Relaxed structures from a DFT study of the reaction SiH2Cl2(g) → SiHCl2* + H* (dissociative adsorption; SiHCl2 goes to the P atom and H to the Ge atom) at the two atoms of one dimer (bare Ge and bare P) on clean Ge(001)-2×1

They can include metastable forms and reference structures, such as a clean host or a free molecule. Learned potentials proposed many of the starting structures, and made any amorphous part.

A slab (Ge111H32P, net moment 1 μB), relaxed in r2SCAN+rVV10 with the first 64 atoms held:
144
Lattice="16.001 0 0 0 16.001 0 0 0 27.5" pbc="T T F"
H 2 0.829 6
H 6 0.829 6
H 10.001 0.829 6
H 14.001 0.829 6
H 2 3.171 6
H 6 3.171 6
H 10.001 3.171 6
H 14.001 3.171 6
H 2 4.829 6
H 6 4.829 6
H 10.001 4.829 6
H 14.001 4.829 6
H 2 7.171 6
H 6 7.171 6
H 10.001 7.171 6
H 14.001 7.171 6
H 2 8.83 6
H 6 8.83 6
H 10.001 8.83 6
H 14.001 8.83 6
H 2 11.172 6
H 6 11.172 6
H 10.001 11.172 6
H 14.001 11.172 6
H 2 12.83 6
H 6 12.83 6
H 10.001 12.83 6
H 14.001 12.83 6
H 2 15.172 6
H 6 15.172 6
H 10.001 15.172 6
H 14.001 15.172 6
Ge 2 2 7
Ge 6 2 7
Ge 10.001 2 7
Ge 14.001 2 7
Ge 2 6 7
Ge 6 6 7
Ge 10.001 6 7
Ge 14.001 6 7
Ge 2 10.001 7
Ge 6 10.001 7
Ge 10.001 10.001 7
Ge 14.001 10.001 7
Ge 2 14.001 7
Ge 6 14.001 7
Ge 10.001 14.001 7
Ge 14.001 14.001 7
Ge 0 2 8.414
Ge 4 2 8.414
Ge 8.001 2 8.414
Ge 12.001 2 8.414
Ge 0 6 8.414
Ge 4 6 8.414
Ge 8.001 6 8.414
Ge 12.001 6 8.414
Ge 0 10.001 8.414
Ge 4 10.001 8.414
Ge 8.001 10.001 8.414
Ge 12.001 10.001 8.414
Ge 0 14.001 8.414
Ge 4 14.001 8.414
Ge 8.001 14.001 8.414
Ge 12.001 14.001 8.414
Ge 4.064 0 9.824
Ge 7.993 0 9.829
Ge 12.052 0.001 9.831
Ge 15.984 0 9.829
Ge 4.017 4.002 9.826
Ge 7.941 3.997 9.824
Ge 12.02 3.999 9.817
Ge 15.938 4.003 9.826
Ge 4.061 8.001 9.825
Ge 7.977 8 9.814
Ge 12.047 8 9.823
Ge 15.993 8.002 9.822
Ge 4.019 11.999 9.827
Ge 7.942 12.003 9.823
Ge 12.022 12.003 9.816
Ge 15.938 11.999 9.827
Ge 2.032 0.001 11.145
Ge 1.97 4.001 11.144
Ge 9.981 3.967 11.133
Ge 2.032 8.001 11.146
Ge 10.009 7.998 11.141
Ge 1.969 12.003 11.143
Ge 9.982 12.026 11.128
Ge 10.027 15.998 11.172
Ge 6.033 0.001 11.33
Ge 14.022 0.001 11.333
Ge 5.977 3.998 11.335
Ge 13.967 4 11.336
Ge 6.031 8 11.33
Ge 14.027 8.002 11.311
Ge 5.978 12.004 11.334
Ge 13.967 12.003 11.336
Ge 2.002 2.002 12.532
Ge 2 6 12.534
Ge 9.975 5.975 12.477
Ge 2 10.003 12.533
Ge 9.975 10.022 12.478
Ge 2.002 14.001 12.535
Ge 10.002 13.993 12.545
Ge 10.003 1.999 12.553
Ge 6.007 1.998 12.796
Ge 13.997 2.003 12.797
Ge 6.004 6.004 12.797
Ge 14.018 6.018 12.784
Ge 6.006 9.998 12.794
Ge 14.017 9.985 12.784
Ge 6.011 14.004 12.795
Ge 13.998 14.001 12.799
Ge 11.873 6.093 14.04
Ge 11.87 9.912 14.042
Ge 3.915 1.87 14.126
Ge 11.911 1.892 14.135
Ge 0.088 2.127 14.123
Ge 8.091 2.125 14.141
Ge 8.119 5.824 14.1
Ge 0.094 5.87 14.137
Ge 3.913 6.128 14.132
Ge 3.916 9.875 14.126
Ge 0.092 10.127 14.137
Ge 8.117 10.175 14.099
Ge 0.087 13.868 14.131
Ge 8.097 13.877 14.132
Ge 3.919 14.136 14.126
Ge 11.909 14.115 14.131
Ge 8.929 8 14.837
Ge 9 0.002 14.895
Ge 3.014 3.997 14.917
Ge 1 7.999 14.918
Ge 3.019 12.007 14.911
Ge 0.988 15.997 14.913
Ge 10.997 4.001 14.966
Ge 10.993 12.006 14.963
P 11.229 8.001 15.33
Ge 3.376 0.001 15.742
Ge 11.367 0.002 15.731
Ge 0.622 3.992 15.744
Ge 3.385 8.004 15.741
Ge 0.627 12.001 15.75
Ge 8.614 3.996 15.767
Ge 8.61 12.007 15.762

A slab (Cl2Ge111H34PSi, net moment 1 μB), relaxed in r2SCAN+rVV10 with the first 64 atoms held:
149
Lattice="16.001 0 0 0 16.001 0 0 0 27.5" pbc="T T F"
H 2 0.829 6
H 6 0.829 6
H 10.001 0.829 6
H 14.001 0.829 6
H 2 3.171 6
H 6 3.171 6
H 10.001 3.171 6
H 14.001 3.171 6
H 2 4.829 6
H 6 4.829 6
H 10.001 4.829 6
H 14.001 4.829 6
H 2 7.171 6
H 6 7.171 6
H 10.001 7.171 6
H 14.001 7.171 6
H 2 8.83 6
H 6 8.83 6
H 10.001 8.83 6
H 14.001 8.83 6
H 2 11.172 6
H 6 11.172 6
H 10.001 11.172 6
H 14.001 11.172 6
H 2 12.83 6
H 6 12.83 6
H 10.001 12.83 6
H 14.001 12.83 6
H 2 15.172 6
H 6 15.172 6
H 10.001 15.172 6
H 14.001 15.172 6
Ge 2 2 7
Ge 6 2 7
Ge 10.001 2 7
Ge 14.001 2 7
Ge 2 6 7
Ge 6 6 7
Ge 10.001 6 7
Ge 14.001 6 7
Ge 2 10.001 7
Ge 6 10.001 7
Ge 10.001 10.001 7
Ge 14.001 10.001 7
Ge 2 14.001 7
Ge 6 14.001 7
Ge 10.001 14.001 7
Ge 14.001 14.001 7
Ge 0 2 8.414
Ge 4 2 8.414
Ge 8.001 2 8.414
Ge 12.001 2 8.414
Ge 0 6 8.414
Ge 4 6 8.414
Ge 8.001 6 8.414
Ge 12.001 6 8.414
Ge 0 10.001 8.414
Ge 4 10.001 8.414
Ge 8.001 10.001 8.414
Ge 12.001 10.001 8.414
Ge 0 14.001 8.414
Ge 4 14.001 8.414
Ge 8.001 14.001 8.414
Ge 12.001 14.001 8.414
Ge 4.06 0 9.824
Ge 7.989 0.001 9.826
Ge 12.061 -0.001 9.827
Ge 15.981 0.002 9.826
Ge 4.017 4.002 9.829
Ge 7.938 3.998 9.824
Ge 12.019 3.997 9.819
Ge 15.937 4.002 9.827
Ge 4.062 8.001 9.828
Ge 7.976 8 9.815
Ge 12.056 8.001 9.82
Ge 15.996 8.001 9.821
Ge 4.017 11.998 9.828
Ge 7.939 12.002 9.822
Ge 12.022 12.003 9.818
Ge 15.938 11.998 9.826
Ge 2.024 0.006 11.143
Ge 1.968 4.002 11.146
Ge 9.977 3.981 11.133
Ge 10.018 7.999 11.127
Ge 1.969 12.002 11.144
Ge 9.98 12.02 11.129
Ge 10.032 0 11.153
Ge 2.031 8.006 11.153
Ge 6.03 0.001 11.327
Ge 5.977 4.005 11.34
Ge 13.966 4.002 11.337
Ge 6.031 7.998 11.336
Ge 14.033 8.003 11.313
Ge 5.978 11.994 11.336
Ge 13.968 11.999 11.337
Ge 14.025 15.999 11.339
Ge 1.998 2.003 12.538
Ge 9.998 1.998 12.54
Ge 1.996 6 12.535
Ge 9.959 5.988 12.484
Ge 2.004 10.007 12.542
Ge 9.965 10.014 12.479
Ge 1.997 14.007 12.522
Ge 9.998 14.001 12.537
Ge 5.998 1.998 12.792
Ge 13.998 2.003 12.8
Ge 6.016 6.006 12.812
Ge 14.012 6.02 12.788
Ge 6.017 9.992 12.807
Ge 14.021 9.984 12.793
Ge 5.998 14.001 12.786
Ge 14.005 13.994 12.805
Ge 11.865 6.129 14.048
Ge 11.868 9.872 14.048
Ge 3.914 1.861 14.133
Ge 11.905 1.893 14.137
Ge 0.087 2.125 14.135
Ge 8.084 2.131 14.13
Ge 0.089 5.869 14.142
Ge 8.135 5.895 14.115
Ge 3.913 6.121 14.128
Ge 3.916 9.861 14.121
Ge 8.138 10.105 14.102
Ge 0.1 13.857 14.135
Ge 8.082 13.879 14.124
Ge 3.898 14.126 14.094
Ge 11.905 14.111 14.134
Ge 0.1 10.136 14.152
Ge 8.986 0.003 14.914
Ge 3.014 3.991 14.92
Ge 0.996 7.999 14.918
Ge 0.994 15.994 14.91
Ge 10.971 4.016 14.951
Ge 3.059 11.995 14.966
Ge 10.978 11.987 14.953
Ge 8.865 8.003 15.201
P 11.274 8.002 15.39
Ge 11.374 0 15.743
Ge 8.587 4.015 15.732
Ge 3.378 7.992 15.737
Ge 8.588 11.99 15.709
Ge 3.382 15.979 15.733
Ge 0.621 3.993 15.751
Ge 0.633 12.004 15.784
H 6.029 9.895 16.683
Cl 4.703 12.346 17.426
Si 5.767 10.639 17.928
H 6.971 11.082 18.643
Cl 4.628 9.506 19.177

A slab (Cl2Ge111H34PSi, net moment 1 μB), relaxed in r2SCAN+rVV10 with the first 64 atoms held:
149
Lattice="16.001 0 0 0 16.001 0 0 0 27.5" pbc="T T F"
H 2 0.829 6
H 6 0.829 6
H 10.001 0.829 6
H 14.001 0.829 6
H 2 3.171 6
H 6 3.171 6
H 10.001 3.171 6
H 14.001 3.171 6
H 2 4.829 6
H 6 4.829 6
H 10.001 4.829 6
H 14.001 4.829 6
H 2 7.171 6
H 6 7.171 6
H 10.001 7.171 6
H 14.001 7.171 6
H 2 8.83 6
H 6 8.83 6
H 10.001 8.83 6
H 14.001 8.83 6
H 2 11.172 6
H 6 11.172 6
H 10.001 11.172 6
H 14.001 11.172 6
H 2 12.83 6
H 6 12.83 6
H 10.001 12.83 6
H 14.001 12.83 6
H 2 15.172 6
H 6 15.172 6
H 10.001 15.172 6
H 14.001 15.172 6
Ge 2 2 7
Ge 6 2 7
Ge 10.001 2 7
Ge 14.001 2 7
Ge 2 6 7
Ge 6 6 7
Ge 10.001 6 7
Ge 14.001 6 7
Ge 2 10.001 7
Ge 6 10.001 7
Ge 10.001 10.001 7
Ge 14.001 10.001 7
Ge 2 14.001 7
Ge 6 14.001 7
Ge 10.001 14.001 7
Ge 14.001 14.001 7
Ge 0 2 8.414
Ge 4 2 8.414
Ge 8.001 2 8.414
Ge 12.001 2 8.414
Ge 0 6 8.414
Ge 4 6 8.414
Ge 8.001 6 8.414
Ge 12.001 6 8.414
Ge 0 10.001 8.414
Ge 4 10.001 8.414
Ge 8.001 10.001 8.414
Ge 12.001 10.001 8.414
Ge 0 14.001 8.414
Ge 4 14.001 8.414
Ge 8.001 14.001 8.414
Ge 12.001 14.001 8.414
Ge 4.063 0 9.823
Ge 7.989 0.003 9.821
Ge 12.059 -0.001 9.828
Ge 15.982 0 9.83
Ge 4.018 4.002 9.831
Ge 7.939 3.999 9.824
Ge 12.017 3.997 9.82
Ge 15.936 4.003 9.828
Ge 4.065 8 9.826
Ge 7.974 7.998 9.811
Ge 12.052 8.002 9.822
Ge 15.993 8.002 9.822
Ge 4.021 11.999 9.828
Ge 7.942 12.002 9.821
Ge 12.021 12.003 9.817
Ge 15.939 11.999 9.828
Ge 2.031 -0.001 11.145
Ge 1.967 4.002 11.146
Ge 9.977 3.983 11.136
Ge 2.034 8.003 11.149
Ge 10.009 7.996 11.126
Ge 1.972 12 11.145
Ge 9.981 12.014 11.128
Ge 10.027 0.004 11.151
Ge 6.033 0.005 11.323
Ge 5.978 4.008 11.342
Ge 13.964 4.003 11.338
Ge 6.033 7.995 11.332
Ge 14.029 8.005 11.315
Ge 5.981 11.994 11.336
Ge 13.968 11.999 11.337
Ge 14.022 15.998 11.342
Ge 1.997 2 12.535
Ge 9.997 2 12.543
Ge 1.997 6.002 12.538
Ge 9.955 5.99 12.489
Ge 2.005 10.004 12.541
Ge 9.951 10.004 12.476
Ge 2.004 13.999 12.535
Ge 9.995 14.004 12.523
Ge 6.002 2.002 12.792
Ge 13.992 2.003 12.801
Ge 6.021 6.007 12.815
Ge 14.007 6.022 12.79
Ge 6.032 9.988 12.798
Ge 14.012 9.987 12.795
Ge 6.015 14.007 12.779
Ge 13.996 13.992 12.808
Ge 11.846 9.871 14.026
Ge 3.913 1.873 14.127
Ge 11.904 1.891 14.143
Ge 0.083 2.128 14.13
Ge 8.085 2.131 14.137
Ge 0.086 5.873 14.141
Ge 8.137 5.906 14.124
Ge 3.916 6.131 14.132
Ge 11.863 6.14 14.052
Ge 3.938 9.857 14.12
Ge 0.099 10.125 14.146
Ge 8.137 10.106 14.114
Ge 0.096 13.869 14.136
Ge 8.091 13.865 14.122
Ge 3.932 14.143 14.115
Ge 11.879 14.113 14.111
Ge 0.988 0.001 14.919
Ge 3.01 4.002 14.916
Ge 0.995 7.997 14.932
Ge 3.076 12 14.891
Ge 8.989 15.998 14.906
Ge 10.972 4.021 14.951
Ge 10.948 11.983 14.994
Ge 8.864 8.007 15.23
P 11.281 8.011 15.395
H 13.956 12.05 15.648
Ge 3.382 0.001 15.741
Ge 0.618 3.995 15.747
Ge 8.592 4.019 15.731
Ge 3.388 8.002 15.749
Ge 0.703 12.002 15.733
Ge 11.371 15.991 15.742
Ge 8.532 11.983 15.759
H 11.839 11.934 16.873
Si 13.353 11.917 16.981
Cl 13.842 10.13 17.806
Cl 13.851 13.495 18.153

A slab (Cl2Ge111H34PSi, net moment 1 μB), relaxed in r2SCAN+rVV10 with the first 64 atoms held:
149
Lattice="16.001 0 0 0 16.001 0 0 0 27.5" pbc="T T F"
H 2 0.829 6
H 6 0.829 6
H 10.001 0.829 6
H 14.001 0.829 6
H 2 3.171 6
H 6 3.171 6
H 10.001 3.171 6
H 14.001 3.171 6
H 2 4.829 6
H 6 4.829 6
H 10.001 4.829 6
H 14.001 4.829 6
H 2 7.171 6
H 6 7.171 6
H 10.001 7.171 6
H 14.001 7.171 6
H 2 8.83 6
H 6 8.83 6
H 10.001 8.83 6
H 14.001 8.83 6
H 2 11.172 6
H 6 11.172 6
H 10.001 11.172 6
H 14.001 11.172 6
H 2 12.83 6
H 6 12.83 6
H 10.001 12.83 6
H 14.001 12.83 6
H 2 15.172 6
H 6 15.172 6
H 10.001 15.172 6
H 14.001 15.172 6
Ge 2 2 7
Ge 6 2 7
Ge 10.001 2 7
Ge 14.001 2 7
Ge 2 6 7
Ge 6 6 7
Ge 10.001 6 7
Ge 14.001 6 7
Ge 2 10.001 7
Ge 6 10.001 7
Ge 10.001 10.001 7
Ge 14.001 10.001 7
Ge 2 14.001 7
Ge 6 14.001 7
Ge 10.001 14.001 7
Ge 14.001 14.001 7
Ge 0 2 8.414
Ge 4 2 8.414
Ge 8.001 2 8.414
Ge 12.001 2 8.414
Ge 0 6 8.414
Ge 4 6 8.414
Ge 8.001 6 8.414
Ge 12.001 6 8.414
Ge 0 10.001 8.414
Ge 4 10.001 8.414
Ge 8.001 10.001 8.414
Ge 12.001 10.001 8.414
Ge 0 14.001 8.414
Ge 4 14.001 8.414
Ge 8.001 14.001 8.414
Ge 12.001 14.001 8.414
Ge 4.064 -0.001 9.823
Ge 7.989 0 9.826
Ge 12.058 0 9.827
Ge 15.983 0 9.829
Ge 4.019 4.002 9.829
Ge 7.94 3.999 9.823
Ge 12.018 3.997 9.817
Ge 15.938 4.002 9.826
Ge 4.066 8 9.828
Ge 7.971 8.003 9.813
Ge 12.05 8 9.821
Ge 15.994 8.001 9.82
Ge 4.02 11.999 9.829
Ge 7.939 12.002 9.824
Ge 12.018 12.003 9.818
Ge 15.936 11.999 9.827
Ge 2.032 0.001 11.144
Ge 1.969 4.001 11.145
Ge 9.978 3.987 11.131
Ge 2.034 8 11.149
Ge 10.007 8.006 11.126
Ge 1.969 11.999 11.144
Ge 9.978 12.02 11.135
Ge 10.03 0.004 11.156
Ge 6.031 -0.001 11.329
Ge 14.023 -0.001 11.336
Ge 5.978 4.008 11.339
Ge 13.966 4.002 11.333
Ge 6.031 7.999 11.34
Ge 14.029 8 11.308
Ge 5.978 11.993 11.342
Ge 13.964 11.999 11.336
Ge 2 2.001 12.535
Ge 10.004 2.004 12.537
Ge 1.999 5.999 12.538
Ge 9.952 5.998 12.476
Ge 2 10.002 12.539
Ge 9.959 10.014 12.488
Ge 1.999 14.001 12.532
Ge 9.998 14.004 12.54
Ge 6.004 2 12.787
Ge 13.995 2.003 12.796
Ge 6.024 6.007 12.816
Ge 14.01 6.018 12.783
Ge 6.021 9.992 12.815
Ge 14.009 9.98 12.785
Ge 6.003 14 12.793
Ge 13.992 13.997 12.801
Ge 11.854 6.132 14.016
Ge 3.916 1.872 14.126
Ge 11.901 1.887 14.125
Ge 0.085 2.128 14.128
Ge 8.089 2.129 14.125
Ge 0.086 5.871 14.139
Ge 8.141 5.888 14.122
Ge 3.918 6.131 14.132
Ge 3.918 9.87 14.133
Ge 11.868 9.866 14.051
Ge 0.087 10.124 14.137
Ge 8.14 10.092 14.123
Ge 0.085 13.868 14.127
Ge 8.087 13.868 14.134
Ge 3.912 14.13 14.126
Ge 11.901 14.107 14.141
Ge 8.989 -0.001 14.908
Ge 3.016 4.002 14.917
Ge 0.991 7.997 14.925
Ge 3.015 12 14.914
Ge 0.985 15.999 14.912
Ge 11.01 4.02 14.994
Ge 10.968 11.98 14.955
Ge 8.865 7.994 15.234
P 11.289 7.991 15.386
Ge 3.375 0.001 15.739
Ge 11.373 0.005 15.742
Ge 0.621 3.994 15.747
Ge 8.579 4.002 15.739
Ge 3.379 8 15.748
Ge 0.622 12.002 15.744
Ge 8.585 11.979 15.733
Cl 12.239 4.225 17.529
H 10.069 6.137 17.483
Si 10.809 5.382 18.506
H 9.986 4.461 19.303
Cl 11.792 6.664 19.738
